Relaxed crystal structures

Dy2Pd2Cd (P4/mbm), relaxed in r2SCAN:
{"group": "P4/mbm", "cell": {"a": 7.668, "c": 3.688}, "sites": [["Dy", "4g", 0.1723, 0.6723, 0], ["Pd", "4h", 0.3712, 0.8712, 0.5], ["Cd", "2b", 0, 0, 0.5]]}

Dy5Pd2Sb (I4/mcm), relaxed in r2SCAN:
{"group": "I4/mcm", "cell": {"a": 7.742, "c": 13.519}, "sites": [["Dy", "4c", 0, 0, 0], ["Dy", "16l", 0.1554, 0.6554, 0.1422], ["Pd", "8h", 0.3632, 0.8632, 0], ["Sb", "4a", 0, 0, 0.25]]}

Dy5Pd2Bi (I4/mcm), relaxed in r2SCAN:
{"group": "I4/mcm", "cell": {"a": 7.808, "c": 13.581}, "sites": [["Dy", "4c", 0, 0, 0], ["Dy", "16l", 0.1539, 0.6539, 0.1398], ["Pd", "8h", 0.3625, 0.8625, 0], ["Bi", "4a", 0, 0, 0.25]]}

Dy2MgPd2 (P4/mbm), relaxed in r2SCAN:
{"group": "P4/mbm", "cell": {"a": 7.633, "c": 3.773}, "sites": [["Dy", "4g", 0.1683, 0.6683, 0], ["Pd", "4h", 0.3677, 0.8677, 0.5], ["Mg", "2b", 0, 0, 0.5]]}

CaDy4Pd2Bi (I4/mcm), relaxed in r2SCAN:
{"group": "I4/mcm", "cell": {"a": 7.849, "c": 13.515}, "sites": [["Ca", "4c", 0, 0, 0], ["Dy", "16l", 0.1544, 0.6544, 0.1396], ["Pd", "8h", 0.3672, 0.8672, 0], ["Bi", "4a", 0, 0, 0.25]]}

DyH2 (Fm-3m), relaxed in r2SCAN:
{"group": "Fm-3m", "cell": {"a": 5.18}, "sites": [["Dy", "4a", 0, 0, 0], ["H", "8c", 0.25, 0.25, 0.25]]}

Dy5Pd2Pt (Cmcm), relaxed in r2SCAN:
{"group": "Cmcm", "cell": {"a": 14.522, "b": 8.482, "c": 6.174}, "sites": [["Dy", "4c", 0, 0.2442, 0.25], ["Dy", "8g", 0.1219, 0.8768, 0.25], ["Dy", "8e", 0.3365, 0, 0], ["Pt", "4c", 0, 0.6076, 0.25], ["Pd", "8g", 0.3006, 0.6992, 0.25]]}

Dy5Pd2Pb (I4/mcm), relaxed in r2SCAN:
{"group": "I4/mcm", "cell": {"a": 7.836, "c": 13.419}, "sites": [["Dy", "4c", 0, 0, 0], ["Dy", "16l", 0.1559, 0.6559, 0.1405], ["Pd", "8h", 0.3649, 0.8649, 0], ["Pb", "4a", 0, 0, 0.25]]}

Dy5Pd2Cd (I4/mcm), relaxed in r2SCAN:
{"group": "I4/mcm", "cell": {"a": 7.84, "c": 13.283}, "sites": [["Dy", "4c", 0, 0, 0], ["Dy", "16l", 0.1591, 0.6591, 0.1399], ["Pd", "8h", 0.3659, 0.8659, 0], ["Cd", "4a", 0, 0, 0.25]]}

Dy5Pd2Al (I4/mcm), relaxed in r2SCAN:
{"group": "I4/mcm", "cell": {"a": 7.74, "c": 13.355}, "sites": [["Dy", "4c", 0, 0, 0], ["Dy", "16l", 0.1606, 0.6606, 0.1429], ["Pd", "8h", 0.3673, 0.8673, 0], ["Al", "4a", 0, 0, 0.25]]}

Dy3Y2Pd2Pb (I-42m), relaxed in r2SCAN:
{"group": "I-42m", "cell": {"a": 7.828, "c": 13.537}, "sites": [["Y", "8i", 0.1568, 0.1568, 0.1083], ["Dy", "8i", 0.1556, 0.1556, 0.3896], ["Dy", "4d", 0, 0.5, 0.25], ["Pd", "8i", 0.3646, 0.3646, 0.2498], ["Pb", "4c", 0, 0.5, 0]]}

DyMgPd (P-62m), relaxed in r2SCAN:
{"group": "P-62m", "cell": {"a": 7.427, "c": 4.03}, "sites": [["Dy", "3g", 0.5871, 0, 0.5], ["Mg", "3f", 0.2431, 0, 0], ["Pd", "2c", "1/3", "2/3", 0], ["Pd", "1b", 0, 0, 0.5]]}

Dy3Y2Pd2Pb (I4cm), relaxed in r2SCAN:
{"group": "I4cm", "cell": {"a": 7.832, "c": 13.523}, "sites": [["Y", "8c", 0.1567, 0.6567, 0.1415], ["Dy", "8c", 0.1557, 0.6557, 0.8602], ["Dy", "4a", 0, 0, -0.0007], ["Pd", "8c", 0.3646, 0.8646, -0.0012], ["Pb", "4a", 0, 0, 0.2503]]}

Dy3Y2Pd2Pb (C2/m), relaxed in r2SCAN:
{"group": "C2/m", "cell": {"a": 8.59, "b": 15.049, "c": 6.482, "beta": 89.85}, "sites": [["Y", "4g", 0, 0.1691, 0], ["Y", "4h", 0, 0.1733, 0.5], ["Dy", "4i", 0.2668, 0, 0.2511], ["Dy", "8j", 0.1161, 0.3704, 0.2467], ["Pd", "8j", 0.1978, 0.3007, 0.759], ["Pb", "4i", 0.11, 0, 0.7449]]}
